Relaxed structures from a DFT study of an O vacancy near the interface of amorphous HfO2 on amorphous Al2O3

They can include metastable forms and reference structures, such as a clean host or a free molecule. Learned potentials proposed many of the starting structures, and made any amorphous part.

A periodic cell (Al52Hf40O157), relaxed in r2SCAN:
249
Lattice="11 0 0 0 11 0 0 0 23.3476" pbc="T T T"
Al 7.747 5.71 0.001
Al 3.294 7.247 0.003
O 0.772 4.538 0.124
Hf 0.022 6.584 0.214
O 2.145 0.266 0.299
Hf 1.049 9.607 0.319
Hf 4.779 2.309 0.427
O 9.711 3.063 0.556
O 3.743 5.544 0.553
O 7.037 7.228 0.649
Hf 8.218 1.8 0.793
Hf 4.491 10.015 0.957
O 1.655 7.71 1.135
O 9.957 8.177 1.148
Hf 8.002 8.935 1.077
O 4.388 7.868 1.347
O 8.553 10.963 1.535
O 7.443 4.97 1.611
O 1.086 2.088 1.688
Hf 5.354 5.86 1.846
O 6.255 9.821 1.831
O 4.268 1.099 1.891
O 5.052 3.76 1.946
O 10.131 5.639 2.013
Hf 0.042 3.84 2.189
O 0.647 10.034 2.256
O 3.221 9.944 2.503
O 6.958 1.739 2.552
Hf 2.288 0.775 2.743
Hf 2.867 7.988 3.033
O 1.607 4.513 3.077
Hf 10.597 8.419 3.12
O 8.402 9.04 3.178
Hf 8.412 5.28 3.342
O 3.893 6.286 3.329
Hf 7.363 10.915 3.38
O 6.577 6.475 3.51
O 9.531 3.494 3.56
Hf 5.298 2.665 3.674
O 1.127 7.289 3.684
O 3.495 1.823 4.107
O 9.406 6.985 4.176
O 7.072 3.962 4.343
O 1.249 0.898 4.449
O 8.955 0.593 4.483
O 4.511 4.239 4.631
Hf 2.619 5.163 4.633
Hf 7.449 7.945 4.742
O 6.348 9.761 4.748
O 3.244 8.611 4.871
O 10.735 9.197 4.975
O 6.454 1.561 5.138
Hf 8.386 2.528 5.082
Hf 10.754 0.13 5.489
O 1.907 3.512 5.569
Hf 5.71 5.571 5.658
O 7.742 6.045 5.748
O 5.753 7.594 5.89
O 1.316 6.064 6.033
Hf 4.634 9.291 6.02
O 4.177 0.276 6.077
Hf 2.629 1.631 6.101
O 10.044 5.085 6.117
Hf 10.52 7.19 6.061
O 10.281 2.109 6.197
O 8.57 8.603 6.235
O 3.8 5.898 6.465
O 1.412 0.026 6.82
O 8.08 3.185 6.934
O 4.343 2.824 7
Hf 0.621 4.124 7.006
Hf 5.649 1.245 7.186
O 0.909 8.22 7.298
O 9.896 10.633 7.409
O 7.727 0.827 7.485
O 6.267 5.026 7.535
Hf 8.42 5.122 7.491
Hf 7.914 9.837 7.585
Hf 2.53 6.959 7.67
O 5.873 10.126 7.694
O 1.598 2.428 7.83
O 3.679 8.703 7.829
O 9.602 6.923 7.851
Hf 9.417 1.799 8.096
O 10.062 3.811 8.422
O 1.487 5.325 8.395
Hf 0.643 9.942 8.358
Hf 4.878 4.031 8.634
O 3.858 0.79 8.658
O 5.999 2.351 8.928
O 4.109 5.901 9.298
O 10.985 0.822 9.37
O 8.389 9.242 9.372
Hf 4.275 9.928 9.413
O 8.369 5.487 9.541
Hf 2.206 1.662 9.613
O 3.175 3.518 9.682
O 2.118 10.343 9.743
O 2.204 7.309 9.914
Hf 9.43 7.33 9.86
O 10.986 8.688 9.909
O 8.841 2.182 9.995
O 5.79 8.447 10.005
Hf 2.168 5.233 10.291
O 5.846 10.937 10.422
Hf 9.576 4.05 10.52
O 0.777 3.777 10.551
O 5.609 3.983 10.784
Hf 5.601 1.886 10.879
Hf 4.54 7.129 10.863
O 10.531 6.043 11
Hf 7.24 9.594 11.067
O 3.714 1.498 11.242
O 3.632 8.946 11.223
Hf 10.185 0.834 11.295
Hf 1.516 8.883 11.347
O 8.374 7.859 11.492
O 1.28 1.438 11.586
O 8.238 0.264 11.763
O 8.239 4.421 12.042
O 3.204 5.946 12
O 6.138 6.486 12.021
O 10.158 2.69 12.111
Al 6.507 4.741 12.054
O 10.974 10.104 12.097
Al 0.867 3.165 12.222
Al 2.74 1.198 12.724
O 6.465 2.067 12.7
Al 10.742 6.263 12.765
O 1.111 7.442 12.822
Al 7.484 7.313 12.974
O 6.829 9.078 12.999
O 0.639 4.764 13.092
O 2.124 10.441 13.206
Al 8.115 1.313 13.327
O 2.24 2.898 13.356
O 4.247 0.626 13.64
O 9.065 6.316 13.556
Al 2.739 6.596 13.623
O 9.818 0.713 13.676
O 6.572 4.575 13.846
Al 0.334 10.65 13.868
Al 8.362 4.52 13.967
O 3.537 8.182 13.992
Al 5.621 1.528 14.197
O 8.623 2.787 14.293
Al 3.572 10.004 14.258
O 7.018 0.455 14.526
O 4.364 5.851 14.481
Al 1.52 4.071 14.671
O 6.747 7.277 14.734
Al 6.828 9.692 14.669
O 0.863 1.179 14.882
Al 10.215 2.091 14.911
Al 4.891 7.517 15.018
Al 5.378 4.593 15.125
O 1.94 5.823 15.063
O 10.816 9.608 15.201
O 10.829 3.783 15.329
O 5.172 9.483 15.296
O 5.222 2.787 15.388
O 8.22 9.149 15.617
O 8.414 5.168 15.788
O 3.063 10.793 15.774
Al 8.199 7.268 15.883
Al 2.186 1.327 16.041
O 2.4 3.181 15.984
O 9.973 7.046 16.194
O 9.646 1.184 16.321
Al 10.235 5.147 16.421
Al 9.321 10.386 16.35
Al 0.048 8.423 16.491
O 4.312 7.333 16.684
Al 2.262 6.233 16.802
O 5.851 4.85 16.877
Al 4.342 10.293 17.002
O 1.621 7.899 17.135
Al 5.507 2.39 17.163
O 5.289 0.719 17.317
Al 7.64 4.615 17.329
O 0.715 5.473 17.335
O 7.255 2.81 17.381
O 7.351 7.133 17.477
Al 8.528 1.619 17.584
O 10.354 9.669 17.629
O 8.018 10.944 17.607
O 2.475 1.541 17.751
Al 2.53 3.377 17.779
Al 5.615 7.615 17.816
O 9.579 4.315 17.916
O 3.192 5.162 17.887
O 5.532 9.333 18.036
O 2.95 10.069 18.195
O 4.401 3.152 18.418
Al 4.903 4.966 18.447
Al 2.114 8.649 18.664
Al 6.895 10.223 18.711
O 1.157 3.529 18.943
Al 0.142 5.036 19.014
O 7.623 5.078 19.07
O 9.18 1.992 19.153
O 5.324 6.568 19.173
Al 10.699 10.347 19.244
Al 2.689 0.512 19.254
Al 8.007 6.922 19.255
O 9.743 6.779 19.411
O 7.676 8.816 19.49
O 0.859 0.613 19.567
Al 8.834 3.786 19.582
O 0.677 8.946 19.663
O 1.137 6.236 19.927
O 3.076 7.932 19.919
O 6.755 0.408 20.107
Al 0.979 2.296 20.199
O 2.737 2.008 20.305
O 5.373 4.426 20.261
Al 3.975 3.22 20.399
Al 10.977 7.499 20.389
O 9.47 10.698 20.424
O 10.278 4.198 20.548
O 3.803 10.672 20.509
Al 8.347 1.204 20.58
Al 2.699 6.342 20.756
O 7.877 2.987 20.872
Al 5.717 6.088 20.987
O 7.276 6.953 20.999
O 3.004 4.577 21.114
Al 3.977 8.917 21.122
Al 5.312 0.305 21.235
Al 7.25 8.702 21.197
O 5.084 2.248 21.418
O 5.665 9.374 21.49
Al 6.416 3.482 21.61
O 4.331 6.992 21.711
O 0.48 2.398 21.936
O 10.898 7.95 22.087
Al 9.697 10.485 22.209
O 8.636 0.966 22.349
Al 10.355 3.879 22.369
O 6.369 5.077 22.416
O 1.948 6.419 22.409
O 8.302 9.315 22.459
O 9.4 5.487 22.741
O 3.124 9.024 22.757
Al 2.537 4.68 22.89
O 5.196 0.393 23.014
O 2.945 2.941 23.212
Al 1.508 1.872 23.301
O 6.696 2.709 23.267

A periodic cell (Al52Hf40O157, charge +2), relaxed in r2SCAN:
249
Lattice="11 0 0 0 11 0 0 0 23.3476" pbc="T T T"
O 0.797 4.487 0.158
Hf 10.977 6.476 0.419
Hf 1.225 9.531 0.38
Hf 4.835 2.329 0.458
O 9.759 3.016 0.521
O 3.682 5.52 0.533
O 6.904 7.248 0.621
Hf 8.278 1.707 0.721
Hf 4.64 9.96 0.776
O 1.669 7.59 1.145
O 9.85 8.013 1.222
Hf 7.951 8.89 1.2
O 4.388 7.832 1.274
O 7.54 5.036 1.492
O 8.539 10.887 1.516
O 4.149 0.953 1.691
O 1.246 1.961 1.653
Hf 5.38 5.907 1.8
O 2.88 9.909 1.827
O 5.111 3.765 1.938
O 10.271 5.54 2.035
O 6.211 9.779 1.954
Hf 0.127 3.689 2.201
O 0.491 10.02 2.227
O 6.905 1.699 2.447
Hf 2.387 0.738 2.824
Hf 2.905 8.038 2.934
O 1.647 4.457 3.07
Hf 8.434 5.263 3.243
Hf 10.6 8.459 3.187
O 8.41 9.065 3.243
O 3.903 6.354 3.321
O 6.647 6.49 3.423
O 9.584 3.461 3.522
Hf 7.386 10.973 3.457
Hf 5.417 2.761 3.726
O 1.217 7.366 3.714
O 3.634 1.816 4.04
O 9.403 6.939 4.156
O 7.158 3.99 4.303
O 3.406 9.225 4.42
O 9.028 0.66 4.45
O 1.306 0.972 4.484
O 4.535 4.306 4.642
Hf 2.601 5.219 4.625
Hf 7.431 7.933 4.754
O 6.466 9.834 4.889
O 10.727 9.226 5.002
O 6.563 1.578 5.078
Hf 8.473 2.583 5.114
Hf 10.799 0.164 5.509
O 1.954 3.545 5.577
O 5.623 7.639 5.715
Hf 5.641 5.621 5.757
O 7.653 6.122 5.857
O 1.231 6.046 6.017
Hf 4.622 9.397 5.966
O 4.237 0.377 6.082
O 9.956 5.036 6.11
Hf 10.433 7.158 6.087
Hf 2.67 1.689 6.151
O 10.306 2.146 6.23
O 8.594 8.558 6.245
O 3.719 6.026 6.412
O 1.442 0.041 6.826
O 4.395 2.874 7.04
O 8.028 3.179 6.965
Hf 0.588 4.113 6.99
Hf 5.678 1.281 7.25
O 0.85 8.227 7.278
O 9.897 10.649 7.385
O 7.729 0.822 7.52
Hf 8.367 5.114 7.539
O 6.202 5.066 7.611
Hf 7.906 9.832 7.558
Hf 2.437 6.989 7.694
O 3.623 8.742 7.72
O 5.857 10.12 7.679
O 1.618 2.438 7.827
O 9.595 6.869 7.883
Hf 9.411 1.802 8.138
O 10.046 3.809 8.438
O 1.486 5.29 8.375
Hf 0.63 9.958 8.363
O 3.871 0.788 8.642
Hf 4.888 4.024 8.76
O 6.017 2.334 9.001
O 4.103 5.906 9.345
O 8.363 9.232 9.347
O 10.979 0.825 9.367
Hf 4.271 9.898 9.378
Hf 2.222 1.659 9.621
O 8.345 5.479 9.58
O 3.147 3.53 9.704
O 2.123 10.342 9.731
O 2.116 7.315 9.845
Hf 9.421 7.331 9.879
O 10.954 8.719 9.904
O 8.837 2.18 10.02
O 5.788 8.431 9.983
Hf 2.137 5.256 10.292
O 5.819 10.906 10.427
Hf 9.577 4.053 10.548
O 0.759 3.795 10.565
O 5.6 3.959 10.845
Hf 5.638 1.841 10.941
Hf 4.588 7.109 10.9
O 10.532 6.056 11.014
Hf 7.239 9.589 11.066
O 3.729 1.51 11.229
O 3.619 8.905 11.188
Hf 10.186 0.834 11.31
Hf 1.506 8.876 11.331
O 8.376 7.866 11.505
O 1.294 1.446 11.575
O 8.228 0.262 11.771
O 3.183 5.977 11.992
O 6.164 6.467 12.05
O 10.164 2.684 12.124
O 8.254 4.416 12.08
Al 6.521 4.717 12.103
O 10.998 10.114 12.094
Al 0.872 3.166 12.229
Al 2.762 1.205 12.716
O 6.503 2.084 12.747
Al 10.743 6.269 12.782
O 1.11 7.452 12.825
Al 7.501 7.313 12.996
O 6.821 9.07 13.001
O 0.635 4.764 13.107
O 2.146 10.467 13.219
Al 8.136 1.313 13.356
O 2.241 2.891 13.367
O 4.296 0.626 13.601
O 9.069 6.323 13.58
Al 2.732 6.616 13.622
O 9.838 0.717 13.678
O 6.587 4.567 13.892
Al 0.357 10.661 13.864
Al 8.378 4.518 14.005
O 3.554 8.188 14.002
Al 5.648 1.522 14.224
O 8.644 2.786 14.329
Al 3.602 10.02 14.252
O 4.37 5.838 14.494
O 7.039 0.442 14.555
Al 1.526 4.083 14.671
Al 6.835 9.675 14.673
O 6.754 7.283 14.761
O 0.863 1.181 14.919
Al 10.227 2.09 14.94
Al 4.898 7.504 15.032
O 1.943 5.835 15.062
Al 5.383 4.581 15.154
O 10.821 9.589 15.152
O 5.18 9.491 15.309
O 5.25 2.761 15.44
O 10.848 3.785 15.365
O 8.223 9.139 15.633
O 8.432 5.172 15.825
O 3.139 10.872 15.759
Al 8.213 7.263 15.911
Al 2.211 1.364 16.033
O 2.431 3.216 15.984
O 9.994 7.041 16.206
O 9.626 1.166 16.335
Al 9.323 10.369 16.341
Al 10.267 5.165 16.437
Al 0.085 8.413 16.428
O 4.327 7.293 16.704
Al 2.309 6.243 16.79
O 5.87 4.845 16.91
Al 4.389 10.328 16.984
O 1.661 7.911 17.077
Al 5.548 2.394 17.212
Al 7.659 4.661 17.375
O 0.755 5.49 17.355
O 5.363 0.717 17.452
O 7.296 2.83 17.466
O 7.378 7.125 17.522
Al 8.536 1.589 17.622
O 10.398 9.646 17.568
O 2.498 1.563 17.746
O 8.055 10.902 17.692
Al 2.56 3.397 17.772
Al 5.633 7.612 17.832
O 3.202 5.187 17.933
O 9.62 4.394 17.971
O 5.525 9.325 17.993
O 2.986 10.088 18.163
O 4.4 3.161 18.428
Al 4.914 4.975 18.46
Al 2.168 8.651 18.594
Al 6.836 10.235 18.743
O 1.201 3.537 18.962
Al 0.195 5.011 19.021
O 7.65 5.095 19.14
Al 10.757 10.352 19.13
Al 2.721 0.511 19.226
O 9.243 1.989 19.177
O 5.383 6.566 19.214
Al 7.911 6.947 19.363
O 0.872 0.623 19.526
Al 8.858 3.793 19.597
O 7.356 8.758 19.645
O 0.774 9.008 19.614
O 9.58 7.146 19.709
O 1.03 6.335 19.932
O 3.096 7.912 19.869
O 6.801 0.381 20.2
Al 1.018 2.274 20.167
O 2.764 1.974 20.316
O 5.378 4.399 20.255
O 9.457 10.559 20.269
Al 3.966 3.222 20.392
O 10.251 4.334 20.536
Al 10.988 7.696 20.454
O 3.886 10.652 20.478
Al 8.441 1.159 20.593
Al 2.623 6.349 20.722
O 7.957 2.948 20.93
Al 5.626 6.024 21.033
O 2.966 4.593 21.086
Al 3.925 8.915 21.108
Al 5.324 0.379 21.243
O 7.213 6.852 21.219
O 5.083 2.256 21.416
Al 7.054 8.601 21.358
Al 6.446 3.439 21.6
O 4.24 6.951 21.706
O 0.471 2.541 21.841
O 5.532 9.31 21.813
Al 9.585 10.104 21.94
O 10.882 8.762 22.142
O 8.931 0.767 22.326
Al 10.352 3.922 22.325
O 1.799 6.468 22.357
O 6.251 4.989 22.473
O 8.211 9.202 22.524
O 9.429 5.58 22.741
O 3.058 9.003 22.719
O 1.401 0.24 22.908
Al 2.522 4.643 22.862
O 5.378 0.443 23.007
Al 1.468 1.925 23.188
O 6.779 2.626 23.215
O 2.978 2.897 23.162
Al 7.68 5.817 23.181
Al 3.241 7.197 23.318

A periodic cell (Al52Hf40O157, charge -1, net moment 1 μB), relaxed in r2SCAN:
249
Lattice="11 0 0 0 11 0 0 0 23.3476" pbc="T T T"
Al 7.732 5.709 0.026
O 2.13 0.241 0.128
O 0.768 4.553 0.082
Hf 0.001 6.592 0.219
Hf 0.974 9.641 0.29
Hf 4.759 2.305 0.432
O 9.692 3.065 0.534
O 3.83 5.512 0.514
O 6.972 7.214 0.646
Hf 8.188 1.804 0.802
Hf 4.442 10.03 0.954
Hf 7.976 8.914 1.116
O 9.86 8.116 1.158
O 1.386 7.777 1.322
O 4.349 7.846 1.38
O 8.48 10.954 1.504
O 1.046 2.041 1.593
O 7.469 4.976 1.64
O 4.171 1.071 1.83
Hf 5.362 5.837 1.907
O 6.176 9.82 1.873
O 5.051 3.735 1.958
O 10.203 5.63 2.039
O 0.523 10.182 2.131
Hf 0.048 3.797 2.159
O 3.11 9.944 2.444
O 6.917 1.732 2.547
Hf 2.207 0.757 2.707
O 1.686 4.317 3.012
Hf 10.909 8.243 3.014
Hf 2.86 7.998 3.072
O 8.316 9.048 3.175
O 3.926 6.247 3.349
Hf 8.451 5.284 3.382
Hf 7.327 10.895 3.381
O 9.54 3.464 3.533
O 6.594 6.479 3.534
Hf 5.278 2.673 3.71
O 1.29 6.891 3.827
O 3.491 1.774 4.092
O 9.465 6.994 4.147
O 7.096 3.963 4.348
O 1.2 0.927 4.425
O 8.942 0.569 4.467
O 4.503 4.234 4.638
Hf 2.528 5.219 4.558
Hf 7.499 7.961 4.738
O 3.284 8.675 4.867
O 10.866 9.117 4.879
O 6.409 9.798 4.866
Hf 8.404 2.511 5.071
O 6.447 1.577 5.155
Hf 10.74 0.042 5.424
O 1.894 3.53 5.56
Hf 5.697 5.597 5.611
O 7.769 6.045 5.714
O 5.795 7.614 5.91
Hf 10.55 7.175 6.009
O 4.165 0.283 6.119
Hf 2.599 1.635 6.051
O 10.044 5.037 6.061
O 1.307 6.019 6.144
Hf 4.653 9.294 6.06
O 10.274 2.064 6.172
O 8.659 8.596 6.217
O 3.801 5.933 6.447
O 1.406 0.015 6.776
O 8.091 3.167 6.927
O 4.332 2.827 6.999
Hf 0.633 4.132 7.011
Hf 5.649 1.257 7.18
O 0.932 8.22 7.289
Hf 8.429 5.11 7.448
O 9.905 10.611 7.376
O 7.735 0.814 7.477
O 6.27 5.026 7.487
Hf 7.909 9.829 7.533
Hf 2.538 6.935 7.687
O 5.87 10.139 7.734
O 1.603 2.414 7.824
O 9.64 6.879 7.823
O 3.681 8.7 7.852
Hf 9.435 1.783 8.059
Hf 0.658 9.938 8.322
O 10.068 3.803 8.407
O 1.495 5.312 8.445
Hf 4.882 4.045 8.593
O 3.885 0.815 8.713
O 6.013 2.376 8.911
O 4.106 5.905 9.285
O 8.374 9.221 9.322
O 10.987 0.81 9.352
Hf 4.279 9.939 9.42
O 8.365 5.476 9.511
Hf 2.202 1.665 9.609
O 3.195 3.509 9.686
O 2.116 10.343 9.73
Hf 9.436 7.32 9.818
O 10.988 8.68 9.885
O 8.857 2.172 9.976
O 2.222 7.299 9.959
O 5.782 8.452 10.013
Hf 2.18 5.205 10.311
O 0.779 3.755 10.548
Hf 9.565 4.043 10.492
O 5.845 10.945 10.451
Hf 5.559 1.901 10.848
O 5.601 3.996 10.772
Hf 4.514 7.14 10.855
O 10.524 6.035 10.981
Hf 7.25 9.593 11.036
O 3.627 8.962 11.234
Hf 10.181 0.835 11.267
O 3.687 1.503 11.264
Hf 1.509 8.883 11.327
O 8.376 7.852 11.46
O 1.258 1.43 11.592
O 8.246 0.258 11.746
O 8.232 4.429 12.024
Al 6.5 4.754 12.032
O 3.216 5.936 12.017
O 6.127 6.496 12.01
O 10.137 2.687 12.104
O 10.958 10.098 12.086
Al 0.843 3.158 12.221
Al 2.715 1.198 12.733
O 6.449 2.061 12.668
Al 10.731 6.265 12.742
O 1.103 7.439 12.815
Al 7.48 7.321 12.944
O 6.841 9.083 12.977
O 0.622 4.764 13.082
O 2.107 10.441 13.206
Al 8.106 1.316 13.297
O 2.22 2.904 13.352
O 9.055 6.324 13.541
Al 2.724 6.602 13.619
O 4.221 0.637 13.658
O 9.802 0.711 13.677
O 6.561 4.582 13.826
Al 8.351 4.525 13.943
Al 0.316 10.649 13.851
O 3.521 8.186 13.993
Al 5.613 1.535 14.173
O 8.609 2.792 14.277
Al 3.555 10.006 14.255
O 7.008 0.462 14.503
O 4.351 5.858 14.488
Al 6.822 9.698 14.644
Al 1.506 4.072 14.661
O 6.737 7.287 14.715
O 0.852 1.183 14.867
Al 10.2 2.094 14.896
Al 4.883 7.525 15.008
Al 5.374 4.6 15.108
O 1.921 5.825 15.059
O 10.807 9.616 15.198
O 10.817 3.787 15.323
O 5.167 9.491 15.277
O 5.219 2.796 15.366
O 8.211 9.158 15.6
O 8.4 5.177 15.769
O 3.036 10.777 15.777
Al 8.191 7.274 15.856
Al 2.171 1.323 16.031
O 2.385 3.182 15.975
O 9.963 7.054 16.178
O 9.641 1.195 16.315
Al 9.31 10.396 16.336
Al 10.219 5.152 16.411
Al 0.034 8.432 16.489
O 4.311 7.358 16.675
Al 2.233 6.237 16.796
O 5.842 4.858 16.861
Al 4.334 10.291 16.991
Al 5.492 2.397 17.141
O 1.609 7.909 17.134
O 5.263 0.729 17.283
Al 7.63 4.622 17.314
O 0.687 5.495 17.342
O 7.241 2.816 17.374
O 7.353 7.144 17.457
Al 8.521 1.632 17.574
O 10.335 9.677 17.624
O 8.004 10.959 17.586
O 2.447 1.541 17.742
Al 2.514 3.379 17.771
Al 5.619 7.624 17.799
O 9.55 4.315 17.892
O 3.17 5.172 17.871
O 5.535 9.343 18.027
O 2.951 10.072 18.201
O 4.378 3.158 18.386
Al 4.881 4.97 18.424
Al 2.105 8.657 18.664
Al 6.9 10.228 18.704
O 1.128 3.546 18.924
Al 0.118 5.064 19.024
O 9.183 1.997 19.141
O 7.612 5.094 19.056
O 5.318 6.567 19.143
Al 2.675 0.523 19.248
Al 8.023 6.937 19.227
Al 10.677 10.351 19.245
O 9.762 6.772 19.377
O 7.706 8.831 19.466
O 0.844 0.614 19.555
Al 8.813 3.792 19.566
O 0.661 8.95 19.651
O 3.058 7.944 19.932
O 1.128 6.235 19.973
O 6.744 0.429 20.079
Al 0.949 2.304 20.168
O 5.349 4.422 20.233
O 2.712 2.033 20.282
Al 3.951 3.239 20.41
Al 10.965 7.508 20.391
O 9.448 10.707 20.423
O 10.243 4.226 20.534
O 3.783 10.701 20.512
Al 8.335 1.213 20.569
O 7.85 2.984 20.837
Al 2.692 6.361 20.787
Al 5.761 6.072 20.935
O 7.293 6.969 20.951
O 2.984 4.599 21.127
Al 3.974 8.952 21.101
Al 5.312 0.316 21.228
Al 7.256 8.709 21.176
O 5.063 2.254 21.411
O 5.667 9.387 21.408
Al 6.407 3.472 21.607
O 4.386 6.975 21.662
O 0.451 2.414 21.894
O 10.892 7.953 22.08
Al 9.638 10.493 22.223
O 8.593 0.981 22.339
Al 10.336 3.893 22.359
O 6.414 5.077 22.362
O 2.013 6.484 22.492
O 8.264 9.312 22.466
O 9.38 5.492 22.752
O 3.185 8.975 22.762
Al 2.542 4.691 22.91
O 5.216 0.386 23.006
Al 1.504 1.855 23.225
O 2.934 2.945 23.19
O 6.677 2.719 23.262
Al 3.5 7.212 23.272

A periodic cell (Al52Hf40O157, charge -2), relaxed in r2SCAN:
249
Lattice="11 0 0 0 11 0 0 0 23.3476" pbc="T T T"
O 6.599 2.565 0.019
Al 7.756 5.66 0.014
Al 3.281 7.221 0.027
O 1.913 0.211 0.124
O 0.777 4.518 0.114
Hf 0.04 6.552 0.219
Hf 0.942 9.541 0.262
O 9.688 3.12 0.542
O 3.749 5.509 0.571
O 7.035 7.171 0.62
Hf 4.633 2.12 0.712
Hf 8.204 1.863 0.861
Hf 4.522 9.988 1.008
O 9.989 8.175 1.121
Hf 7.999 8.88 1.075
O 1.65 7.664 1.151
O 4.346 7.808 1.386
O 8.355 10.948 1.454
O 0.958 2.058 1.643
O 7.46 4.934 1.631
Hf 5.355 5.815 1.856
O 6.261 9.563 1.865
O 5.049 3.717 2.017
O 10.146 5.664 1.989
Hf 0.058 3.852 2.179
O 0.643 10.005 2.24
O 5.563 0.993 2.36
Hf 2.191 0.698 2.625
O 3.258 9.965 2.562
O 7.724 2.021 2.905
O 1.676 4.517 2.985
Hf 2.877 7.985 3.035
Hf 10.606 8.386 3.103
O 8.438 9.048 3.153
Hf 7.217 10.983 3.247
Hf 8.43 5.302 3.375
O 3.933 6.295 3.384
O 6.598 6.495 3.495
O 9.673 3.648 3.677
O 1.142 7.251 3.684
Hf 5.381 2.627 3.752
O 3.5 1.769 3.947
O 9.433 6.993 4.171
O 1.198 0.921 4.411
O 7.059 4.024 4.399
O 8.898 0.461 4.583
O 4.486 4.228 4.631
Hf 2.624 5.133 4.575
Hf 7.469 7.995 4.712
O 6.341 9.765 4.743
Hf 8.455 2.469 4.931
O 3.241 8.544 4.91
O 10.79 9.153 4.974
O 6.449 1.572 5.212
Hf 10.725 0.101 5.452
O 1.859 3.502 5.487
Hf 5.773 5.559 5.572
O 7.795 6.064 5.705
Hf 2.591 1.598 5.94
O 5.741 7.564 5.859
O 1.433 6.09 6.035
Hf 4.654 9.292 5.991
O 4.144 0.259 6.061
O 10.132 5.14 6.123
Hf 10.585 7.207 6.057
O 10.312 2.085 6.152
O 8.575 8.622 6.222
O 3.888 5.644 6.686
O 1.419 0.011 6.784
O 4.256 2.775 6.843
O 8.167 3.183 6.845
Hf 0.666 4.121 6.991
Hf 5.614 1.259 7.184
O 0.946 8.218 7.321
Hf 8.46 5.11 7.438
O 9.887 10.658 7.408
O 6.337 5.002 7.464
O 7.677 0.858 7.606
Hf 7.91 9.872 7.557
Hf 2.579 6.955 7.697
O 5.861 10.123 7.671
O 1.641 2.423 7.78
O 9.623 6.949 7.834
O 3.714 8.689 7.84
Hf 9.396 1.838 8.027
Hf 4.693 4.164 8.297
Hf 0.654 9.967 8.325
O 10.097 3.826 8.398
O 1.51 5.317 8.399
O 3.91 0.821 8.694
O 5.895 2.548 8.802
O 0.023 0.855 9.341
O 4.087 5.96 9.294
O 8.358 9.235 9.337
Hf 4.305 9.942 9.412
O 8.388 5.492 9.505
Hf 2.21 1.678 9.579
O 3.217 3.534 9.646
O 2.133 10.35 9.72
Hf 9.426 7.349 9.83
O 2.144 7.306 9.911
O 10.966 8.727 9.89
O 8.863 2.208 9.963
O 5.793 8.476 10.018
Hf 2.185 5.237 10.295
O 5.872 0.01 10.396
O 0.798 3.781 10.544
Hf 9.576 4.066 10.491
Hf 5.506 2.033 10.743
O 5.549 4.053 10.881
Hf 4.572 7.13 10.878
O 10.53 6.061 10.986
Hf 7.245 9.648 11.044
Hf 10.206 0.851 11.246
O 3.676 1.518 11.237
O 3.628 8.934 11.208
Hf 1.506 8.884 11.313
O 8.388 7.897 11.48
O 1.265 1.448 11.581
O 8.282 0.27 11.732
O 8.257 4.457 12.035
O 3.204 5.975 12.002
O 6.162 6.526 12.039
O 10.148 2.698 12.091
Al 6.523 4.774 12.072
O 10.972 10.116 12.082
Al 0.853 3.172 12.215
O 6.451 2.054 12.599
Al 2.723 1.206 12.714
Al 10.739 6.279 12.746
O 1.108 7.455 12.821
Al 7.507 7.362 12.964
O 6.839 9.117 12.985
O 0.625 4.774 13.086
O 2.112 10.454 13.199
Al 8.107 1.338 13.266
O 2.219 2.906 13.356
O 4.221 0.646 13.643
O 9.073 6.347 13.553
Al 2.731 6.615 13.624
O 9.801 0.72 13.68
O 6.588 4.599 13.854
Al 0.316 10.659 13.851
Al 8.374 4.541 13.957
O 3.531 8.198 13.993
Al 5.616 1.565 14.113
Al 3.559 10.02 14.249
O 8.615 2.802 14.265
O 7.007 0.494 14.484
O 4.364 5.873 14.475
Al 1.505 4.069 14.669
O 6.752 7.3 14.723
Al 6.824 9.737 14.651
O 0.844 1.184 14.883
Al 10.19 2.091 14.905
Al 4.897 7.54 15.013
Al 5.38 4.614 15.113
O 1.934 5.82 15.062
O 10.812 9.616 15.196
O 5.214 2.809 15.332
O 10.812 3.788 15.323
O 5.172 9.503 15.277
O 8.209 9.176 15.606
O 8.409 5.177 15.779
O 3.034 10.774 15.771
Al 8.19 7.289 15.879
Al 2.172 1.317 16.036
O 2.382 3.177 15.986
O 9.963 7.059 16.193
O 9.623 1.199 16.329
Al 10.21 5.146 16.422
Al 9.312 10.399 16.351
Al 0.042 8.434 16.489
O 4.329 7.364 16.678
Al 2.224 6.216 16.808
O 5.841 4.854 16.867
Al 4.34 10.286 16.986
Al 5.484 2.4 17.111
O 1.61 7.89 17.135
O 5.254 0.735 17.252
O 7.233 2.807 17.347
Al 7.632 4.608 17.318
O 0.683 5.468 17.34
O 7.353 7.136 17.472
Al 8.498 1.62 17.594
O 10.343 9.675 17.625
O 8.006 10.94 17.616
O 2.451 1.522 17.745
Al 2.526 3.361 17.786
Al 5.619 7.623 17.823
O 9.542 4.308 17.907
O 3.175 5.166 17.884
O 5.546 9.349 18.03
O 2.951 10.048 18.187
O 4.386 3.149 18.375
Al 4.892 4.958 18.454
Al 2.116 8.631 18.67
Al 6.915 10.201 18.746
O 1.128 3.515 18.929
Al 0.107 5.02 19.022
O 7.589 5.066 19.06
O 9.118 2.006 19.171
O 5.327 6.562 19.166
Al 2.68 0.488 19.252
Al 7.99 6.901 19.262
Al 10.681 10.331 19.256
O 9.732 6.762 19.412
O 7.671 8.779 19.501
O 0.845 0.596 19.561
Al 8.773 3.784 19.614
O 0.663 8.925 19.647
O 1.129 6.208 19.931
O 3.06 7.907 19.933
O 6.75 0.376 20.126
Al 0.976 2.28 20.187
O 2.728 1.996 20.275
O 5.328 4.413 20.258
Al 3.98 3.189 20.416
Al 10.975 7.477 20.389
O 9.44 10.692 20.413
O 10.235 4.21 20.533
O 3.774 10.644 20.507
Al 8.32 1.208 20.616
Al 2.696 6.306 20.773
O 7.832 2.992 20.924
Al 5.715 6.029 21.007
O 7.261 6.914 20.998
O 2.975 4.531 21.124
Al 3.955 8.896 21.148
Al 7.218 8.661 21.208
Al 5.276 0.296 21.253
O 5.095 2.169 21.341
O 5.644 9.352 21.474
Al 6.365 3.37 21.746
O 4.329 6.941 21.713
O 0.463 2.42 21.904
O 10.937 7.932 22.081
Al 9.638 10.486 22.215
O 8.671 0.997 22.361
Al 10.343 3.882 22.354
O 6.378 5.011 22.435
O 1.957 6.383 22.42
O 8.27 9.288 22.444
O 9.405 5.495 22.721
O 3.127 8.983 22.774
Al 2.558 4.635 22.907
O 5.098 0.352 23.034
O 2.938 2.9 23.244
Al 1.47 1.875 23.284
